Relaxed crystal structures

Mn3Co3B2 (Amm2), relaxed in r2SCAN:
{"group": "Amm2", "cell": {"a": 2.911, "b": 2.927, "c": 18.995}, "sites": [["Mn", "2a", 0, 0, 0.9382], ["Mn", "2b", 0.5, 0, 0.0629], ["Mn", "2b", 0.5, 0, 0.2127], ["Co", "2a", 0, 0, 0.6385], ["Co", "2a", 0, 0, 0.792], ["Co", "2b", 0.5, 0, 0.3579], ["B", "2a", 0, 0, 0.5255], ["B", "2b", 0.5, 0, 0.4739]]}

Mn5Co4B3 (Amm2), relaxed in r2SCAN:
{"group": "Amm2", "cell": {"a": 8.772, "b": 2.945, "c": 19.115}, "sites": [["Mn", "2a", 0, 0, 0.9382], ["Mn", "4c", 0.334, 0, 0.9389], ["Mn", "2b", 0.5, 0, 0.062], ["Mn", "4c", 0.1667, 0, 0.0625], ["Mn", "2b", 0.5, 0, 0.2126], ["Mn", "4c", 0.1767, 0, 0.2096], ["Co", "2a", 0, 0, 0.6391], ["Co", "4c", 0.3364, 0, 0.6369], ["Mn", "2a", 0, 0, 0.7936], ["Co", "4c", 0.3344, 0, 0.7922], ["Co", "2b", 0.5, 0, 0.3582], ["Co", "4c", 0.1739, 0, 0.3604], ["B", "2a", 0, 0, 0.5255], ["B", "4c", 0.3336, 0, 0.525], ["B", "2b", 0.5, 0, 0.4735], ["B", "4c", 0.1666, 0, 0.4743]]}

Mn3Co3B2 (Amm2), relaxed in r2SCAN:
{"group": "Amm2", "cell": {"a": 2.916, "b": 2.891, "c": 19.27}, "sites": [["Co", "2a", 0, 0, 0.9416], ["Mn", "2b", 0.5, 0, 0.0628], ["Mn", "2b", 0.5, 0, 0.2124], ["Co", "2a", 0, 0, 0.6363], ["Co", "2a", 0, 0, 0.7856], ["Mn", "2b", 0.5, 0, 0.3565], ["B", "2a", 0, 0, 0.5256], ["B", "2b", 0.5, 0, 0.4747]]}

Mn3Co3B2 (P21), relaxed in r2SCAN:
{"group": "P2_1", "cell": {"a": 5.509, "b": 6.641, "c": 4.433, "beta": 90.07}, "sites": [["Mn", "2a", 0.0161, 0.2485, 0.11], ["Mn", "2a", 0.5239, 0.252, 0.375], ["Mn", "2a", 0.1751, 0.0579, 0.6361], ["Co", "2a", 0.1782, 0.4438, 0.6433], ["Co", "2a", 0.6728, 0.0548, 0.8482], ["Co", "2a", 0.6737, 0.4478, 0.8562], ["B", "2a", 0.3864, 0.2545, 0.9178], ["B", "2a", 0.8781, 0.2548, 0.5843]]}

Mn3Co3B2 (Pmmm), relaxed in r2SCAN:
{"group": "Pmmm", "cell": {"a": 2.917, "b": 2.912, "c": 19.047}, "sites": [["Co", "1b", 0.5, 0, 0], ["Mn", "2r", 0, 0.5, 0.0768], ["B", "2s", 0.5, 0, 0.1138], ["B", "2t", 0.5, 0.5, 0.1648], ["Mn", "2q", 0, 0, 0.2026], ["Co", "2t", 0.5, 0.5, 0.2779], ["Mn", "2q", 0, 0, 0.3522], ["Co", "2t", 0.5, 0.5, 0.4308], ["Co", "1c", 0, 0, 0.5]]}
